Relaxed point defects in GeCa2 (Fm-3m)

Each is one defect in a periodic cell, named by the atoms that it adds and removes. Nearby atoms may have rearranged, and its site needn't be the most stable one. Unless it was free, the lattice is the bulk crystal's, which may come from another functional.

One interstitial Ge atom (Ca32Ge17, charge -2), loosely relaxed in r2SCAN+rVV10:
49
Lattice="-7.1474 7.1474 -7.1474 7.1474 7.1474 -7.1474 -7.1474 -7.1474 -7.1474" pbc="T T T"
Ge -3.614 7.125 -17.872
Ge -7.16 3.581 -17.843
Ca -5.395 5.348 -16.061
Ca -1.828 5.338 -16.071
Ca -1.827 8.9 -16.074
Ca -1.858 1.746 -16.029
Ca -8.922 1.828 -15.979
Ca -5.361 1.758 -16.035
Ge -7.01 -0.02 -14.271
Ge -0.212 -0.022 -14.267
Ge -3.612 3.623 -14.236
Ge -7.127 7.128 -14.236
Ge -0.09 7.123 -14.236
Ge -3.612 10.626 -14.239
Ca -12.499 1.732 -12.612
Ca -9.016 1.749 -12.598
Ca -5.386 -1.79 -12.477
Ca -1.841 -1.785 -12.48
Ca -5.39 1.749 -12.479
Ca -1.835 1.755 -12.476
Ca 1.762 5.314 -12.467
Ca 1.761 8.879 -12.474
Ca -5.424 5.312 -12.424
Ca -1.796 5.319 -12.434
Ca -1.794 8.946 -12.432
Ge -7.205 -3.565 -10.692
Ge -3.612 -0.018 -10.666
Ge -7.209 3.532 -10.69
Ge -0.024 3.527 -10.686
Ge 3.536 7.125 -10.7
Ge -3.607 7.13 -10.481
Ca -5.388 -1.761 -8.88
Ca -1.831 -1.773 -8.888
Ca -5.393 1.741 -8.891
Ca -1.832 1.722 -8.88
Ca 1.752 1.766 -8.932
Ca 5.28 5.347 -8.885
Ca 1.781 5.357 -8.883
Ca -5.433 -5.297 -8.833
Ca -5.445 5.281 -8.823
Ca -1.791 5.262 -8.829
Ge -3.612 7.121 -7.459
Ge -3.602 -3.353 -7.119
Ge -3.613 3.309 -7.11
Ca -1.871 5.376 -5.458
Ca -5.353 5.345 -5.448
Ca -1.837 -1.786 -5.327
Ca -1.834 1.768 -5.317
Ca 1.724 1.791 -5.285

One interstitial Ge atom (Ca32Ge17, charge -1, atomic moments summing to 0.5 μB), relaxed in r2SCAN+rVV10:
49
Lattice="-7.1474 7.1474 -7.1474 7.1474 7.1474 -7.1474 -7.1474 -7.1474 -7.1474" pbc="T T T"
Ge -3.607 7.131 -17.855
Ge -7.161 3.574 -17.849
Ca -5.397 5.344 -16.059
Ca -1.829 5.338 -16.057
Ca -1.827 8.909 -16.051
Ca -8.88 1.805 -16.002
Ca -5.346 1.757 -16.034
Ca -1.876 1.755 -16.031
Ge -0.24 -0.023 -14.27
Ge -3.614 3.631 -14.236
Ge -7.154 7.125 -14.243
Ge -0.067 7.123 -14.244
Ge -3.614 10.623 -14.237
Ca -12.536 1.715 -12.562
Ca -8.983 1.725 -12.563
Ca -5.367 -1.795 -12.478
Ca -1.86 -1.79 -12.48
Ca -5.367 1.747 -12.48
Ca -1.858 1.752 -12.479
Ca 1.757 5.34 -12.469
Ca 1.754 8.902 -12.472
Ca -5.42 5.321 -12.437
Ca -1.802 5.324 -12.443
Ca -1.801 8.935 -12.447
Ge -7.207 -3.573 -10.699
Ge -7.21 3.531 -10.697
Ge -0.016 3.532 -10.699
Ge 3.541 7.13 -10.727
Ge -3.612 -0.022 -10.636
Ge -3.604 7.131 -10.492
Ca -5.481 -5.338 -8.857
Ca -5.4 -1.785 -8.895
Ca -1.826 -1.791 -8.897
Ca -5.399 1.749 -8.898
Ca -1.825 1.742 -8.894
Ca 1.751 1.766 -8.911
Ca -5.482 5.304 -8.856
Ca -1.743 5.292 -8.854
Ca 5.268 5.346 -8.886
Ca 1.801 5.352 -8.887
Ge -3.609 7.129 -7.425
Ge -3.612 -3.496 -7.12
Ge -3.614 3.452 -7.12
Ge 0.164 7.123 -7.122
Ca -5.383 5.38 -5.411
Ca -1.835 5.386 -5.414
Ca -1.83 -1.799 -5.324
Ca -1.829 1.767 -5.323
Ca 1.727 1.781 -5.296

One interstitial Ca atom (Ca73Ge36, charge +2), relaxed in r2SCAN+rVV10:
109
Lattice="0 -7.1474 14.2947 14.2947 0 7.1474 -7.1474 14.2947 0" pbc="T T T"
Ca 1.782 1.784 1.793
Ca -1.786 5.358 1.784
Ca -1.783 8.928 1.807
Ca -5.367 12.512 1.804
Ge 3.579 -0.01 3.567
Ge -0.008 3.575 3.585
Ge -3.574 7.147 3.574
Ge -0.017 10.723 3.563
Ca -1.779 1.781 5.343
Ca -1.778 5.37 5.34
Ca 1.797 8.956 5.341
Ca 1.809 -1.809 5.35
Ca 1.794 1.782 5.357
Ca 5.367 1.783 5.365
Ca 8.935 1.778 5.362
Ca 1.794 5.363 5.36
Ca 5.356 5.355 5.365
Ca -5.363 8.937 5.363
Ca -1.788 8.942 5.363
Ca 5.344 8.928 5.366
Ca -1.783 12.51 5.37
Ca 1.778 12.511 5.361
Ge 0.036 -0.035 7.113
Ge 7.148 0 7.148
Ge 10.719 3.584 7.131
Ge 0.034 7.181 7.112
Ge 3.58 10.726 7.139
Ge 14.259 0.033 7.181
Ge 3.567 3.569 7.156
Ge 7.114 7.113 7.182
Ge -3.57 10.71 7.164
Ge -3.569 3.577 7.293
Ca -1.67 1.674 8.822
Ca -1.67 5.475 8.821
Ca 1.797 -1.785 8.933
Ca 5.362 -1.78 8.932
Ca 8.93 -1.782 8.932
Ca 1.808 1.781 8.927
Ca 5.367 1.783 8.934
Ca 8.931 1.788 8.925
Ca 12.485 1.808 8.943
Ca 1.805 5.366 8.929
Ca 8.935 5.354 8.931
Ca 1.791 8.941 8.93
Ca 5.355 8.93 8.934
Ca -5.366 8.953 8.929
Ca -1.779 8.954 8.93
Ca 5.354 12.513 8.937
Ca 5.352 5.337 8.952
Ca 8.927 8.925 8.954
Ge 0.001 -3.574 10.721
Ge 3.563 0.016 10.718
Ge 10.717 0.01 10.728
Ca -3.574 3.574 10.723
Ge -0.144 3.575 10.726
Ge 7.164 3.571 10.731
Ge -3.578 7 10.724
Ge 3.562 7.139 10.722
Ge -0.01 10.713 10.717
Ge 7.155 10.72 10.709
Ca 1.778 -5.341 12.517
Ca -1.782 -1.807 12.513
Ca 1.789 -1.784 12.507
Ca 5.339 -1.797 12.487
Ca 8.928 -1.792 12.502
Ca 12.512 -1.785 12.502
Ca 1.807 1.783 12.515
Ca 5.364 1.786 12.498
Ca 8.931 1.78 12.486
Ca 1.809 5.368 12.516
Ca 5.365 5.362 12.504
Ca 8.932 5.363 12.487
Ca -1.782 8.95 12.513
Ca 1.785 8.94 12.512
Ca 5.344 8.952 12.492
Ca -1.672 1.67 12.621
Ca -5.478 5.471 12.622
Ca -1.673 5.474 12.625
Ge -3.575 3.568 14.148
Ge 3.571 -3.587 14.286
Ge 10.723 -3.561 14.303
Ge 0.034 -0.034 14.329
Ge 7.113 -0.033 14.26
Ge 3.575 3.573 14.295
Ge 0.035 7.18 14.329
Ge 7.115 7.18 14.261
Ca 8.823 1.674 15.965
Ca 8.821 5.473 15.966
Ca 5.366 -5.356 16.088
Ca 8.956 -5.352 16.102
Ca 1.804 -1.803 16.099
Ca 5.362 -1.793 16.077
Ca 8.929 -1.803 16.077
Ca 12.52 -1.808 16.072
Ca 1.785 1.786 16.085
Ca 5.341 1.779 16.073
Ca -1.783 5.367 16.103
Ca 1.783 5.36 16.09
Ca 5.342 5.364 16.074
Ca 5.358 8.933 16.081
Ge 7.157 -3.567 17.873
Ge 3.587 0.009 17.867
Ge 10.726 0.145 17.866
Ge 7.294 3.571 17.865
Ge 3.585 7.13 17.871
Ca 12.5 -5.365 19.654
Ca 8.928 -1.81 19.66
Ca 5.339 5.364 19.663
Ca 8.821 1.668 19.769

One interstitial Ca atom (Ca73Ge36, charge +3, atomic moments summing to 0.4 μB), relaxed in r2SCAN+rVV10:
109
Lattice="0 -7.1474 14.2947 14.2947 0 7.1474 -7.1474 14.2947 0" pbc="T T T"
Ca 1.782 1.783 1.793
Ca -1.786 5.359 1.784
Ca -1.784 8.929 1.807
Ca -5.367 12.513 1.806
Ge 3.58 -0.009 3.567
Ge -0.007 3.575 3.586
Ge -3.574 7.147 3.574
Ge -0.018 10.724 3.563
Ca 1.81 -1.809 5.349
Ca -1.78 1.781 5.342
Ca -1.78 5.37 5.34
Ca 1.794 8.955 5.34
Ca 1.795 1.78 5.356
Ca 5.368 1.784 5.363
Ca 8.934 1.781 5.363
Ca 1.796 5.365 5.359
Ca 5.357 5.356 5.365
Ca -5.363 8.937 5.363
Ca -1.79 8.944 5.361
Ca 5.341 8.929 5.366
Ca -1.784 12.509 5.37
Ca 1.776 12.512 5.359
Ge 0.037 -0.035 7.113
Ge 7.147 0.001 7.148
Ge 10.718 3.584 7.131
Ge 0.034 7.18 7.111
Ge 3.579 10.728 7.139
Ge 14.258 0.034 7.181
Ge 3.568 3.567 7.156
Ge 7.113 7.114 7.183
Ge -3.57 10.71 7.163
Ge -3.569 3.576 7.295
Ca -1.669 1.671 8.822
Ca -1.67 5.477 8.82
Ca 1.797 -1.788 8.932
Ca 5.362 -1.781 8.931
Ca 8.928 -1.783 8.933
Ca 1.81 1.779 8.926
Ca 5.369 1.784 8.936
Ca 8.931 1.789 8.925
Ca 12.484 1.808 8.945
Ca 1.808 5.366 8.929
Ca 8.936 5.353 8.932
Ca 1.79 8.941 8.929
Ca 5.354 8.929 8.935
Ca -5.365 8.954 8.929
Ca -1.78 8.955 8.93
Ca 5.354 12.516 8.939
Ca 5.353 5.338 8.953
Ca 8.928 8.926 8.954
Ge 0 -3.574 10.721
Ge 3.563 0.014 10.717
Ge 10.715 0.01 10.728
Ca -3.573 3.575 10.723
Ge -0.145 3.575 10.726
Ge 7.165 3.571 10.731
Ge -3.578 7 10.723
Ge 3.562 7.139 10.721
Ge -0.01 10.714 10.716
Ge 7.154 10.72 10.708
Ca 1.777 -5.34 12.517
Ca -1.783 -1.808 12.514
Ca 1.789 -1.786 12.508
Ca 5.34 -1.799 12.488
Ca 8.928 -1.793 12.501
Ca 12.512 -1.785 12.502
Ca 1.809 1.782 12.516
Ca 5.365 1.786 12.498
Ca 8.931 1.78 12.486
Ca 1.811 5.369 12.517
Ca 5.365 5.363 12.504
Ca 8.933 5.363 12.487
Ca 1.785 8.94 12.512
Ca -1.783 8.951 12.512
Ca 5.342 8.952 12.492
Ca -1.673 1.668 12.623
Ca -5.478 5.475 12.623
Ca -1.673 5.477 12.627
Ge -3.577 3.569 14.147
Ge 3.571 -3.587 14.288
Ge 10.723 -3.56 14.302
Ge 0.034 -0.035 14.329
Ge 7.113 -0.034 14.26
Ge 3.575 3.574 14.295
Ge 0.035 7.181 14.33
Ge 7.115 7.182 14.26
Ca 8.823 1.67 15.964
Ca 8.821 5.476 15.965
Ca 5.367 -5.355 16.089
Ca 8.956 -5.35 16.102
Ca 1.805 -1.802 16.099
Ca 5.362 -1.792 16.077
Ca 8.931 -1.803 16.078
Ca 12.519 -1.808 16.073
Ca 1.783 1.786 16.084
Ca 5.339 1.779 16.072
Ca -1.784 5.367 16.104
Ca 1.781 5.36 16.09
Ca 5.34 5.366 16.073
Ca 5.358 8.935 16.081
Ge 7.157 -3.566 17.874
Ge 3.586 0.01 17.867
Ge 10.726 0.146 17.867
Ge 7.294 3.572 17.864
Ge 3.584 7.131 17.872
Ca 12.5 -5.362 19.656
Ca 8.929 -1.809 19.66
Ca 5.337 5.367 19.663
Ca 8.819 1.668 19.77

One Ca vacancy (Ca71Ge36, charge -2), relaxed in r2SCAN+rVV10:
107
Lattice="0 -7.1474 14.2947 14.2947 0 7.1474 -7.1474 14.2947 0" pbc="T T T"
Ca -1.794 5.378 1.84
Ca -1.786 8.927 1.785
Ca -5.357 12.847 1.793
Ge -3.607 7.196 3.595
Ge 0.03 10.664 3.579
Ge 3.701 -0.121 3.695
Ge -0.109 3.689 3.691
Ca 1.795 1.786 5.021
Ca 5.352 5.332 5.333
Ca 5.358 8.887 5.348
Ca 1.842 -1.801 5.386
Ca 5.394 1.735 5.374
Ca -1.785 1.837 5.381
Ca 8.947 1.786 5.358
Ca -1.835 5.41 5.421
Ca 1.749 5.368 5.378
Ca -1.789 8.931 5.376
Ca 1.791 8.904 5.358
Ca -5.37 8.952 5.414
Ca -1.727 12.45 5.417
Ca 1.794 12.49 5.356
Ge 0.012 0.005 7.118
Ge 3.588 3.573 7.104
Ge 7.158 7.156 7.149
Ge 3.565 10.678 7.134
Ge 7.209 -0.006 7.175
Ge -3.594 3.596 7.184
Ge 10.767 3.579 7.151
Ge -0.011 7.161 7.192
Ge -3.564 10.694 7.205
Ca 1.816 1.79 8.809
Ca 1.79 -1.784 8.942
Ca 5.379 -1.784 8.938
Ca 8.969 -1.781 8.938
Ca -1.775 1.786 8.941
Ca 5.419 1.799 8.919
Ca 9.079 1.804 8.934
Ca 12.855 1.789 8.936
Ca 1.79 5.354 8.936
Ca 5.361 5.356 8.905
Ca 8.946 5.409 8.934
Ca 1.79 8.935 8.936
Ca 5.371 8.933 8.936
Ca 5.358 12.493 8.893
Ca -1.798 5.368 8.984
Ca -1.787 8.934 8.967
Ca 8.934 9.06 8.956
Ca -5.371 8.932 9.07
Ge 7.193 -3.558 10.71
Ge 3.599 0.038 10.674
Ge 10.782 0.017 10.719
Ge 0.006 3.567 10.712
Ge 7.173 3.594 10.71
Ge 3.58 7.144 10.725
Ge 7.151 10.766 10.731
Ge 0.001 -3.576 10.762
Ge -3.587 7.149 10.776
Ca -1.762 -1.804 12.53
Ca 1.843 -1.772 12.493
Ca 8.988 -1.77 12.501
Ca 12.54 -1.755 12.497
Ca 5.423 -1.732 12.459
Ca -1.78 1.782 12.522
Ca 1.789 1.778 12.463
Ca 5.376 1.811 12.493
Ca 8.956 1.805 12.501
Ca -5.406 5.341 12.502
Ca -1.81 5.374 12.534
Ca 1.761 5.362 12.51
Ca 5.357 5.372 12.499
Ca 8.919 5.377 12.519
Ca 1.789 8.936 12.516
Ca -1.771 8.978 12.502
Ca 5.364 8.966 12.507
Ca 1.789 -5.36 12.852
Ge 3.693 -3.459 14.181
Ge 10.715 -3.573 14.302
Ge 0.009 -0.038 14.293
Ge 7.189 0.027 14.274
Ge -3.574 3.604 14.301
Ge 3.565 3.554 14.277
Ge -0.04 7.138 14.295
Ge 7.132 7.16 14.315
Ca 5.388 -1.78 16.029
Ca 5.026 -5.365 16.08
Ca 8.81 -5.385 16.078
Ca 1.794 -2.13 16.082
Ca 8.947 -1.793 16.085
Ca 12.528 -1.786 16.087
Ca 1.791 1.653 16.069
Ca 5.358 1.771 16.066
Ca 8.943 1.783 16.083
Ca -1.77 5.335 16.131
Ca 1.774 5.307 16.07
Ca 5.349 5.352 16.06
Ca 8.921 5.367 16.097
Ca 5.316 8.939 16.091
Ge 7.131 3.537 17.843
Ge 3.53 7.127 17.832
Ge 7.123 -3.579 17.865
Ge 3.576 -0.054 17.854
Ge 10.73 -0.004 17.873
Ca 12.495 -5.41 19.644
Ca 5.318 5.303 19.603
Ca 8.944 -1.804 19.659
Ca 8.943 1.779 19.663
Ge 7.036 7.033 21.33
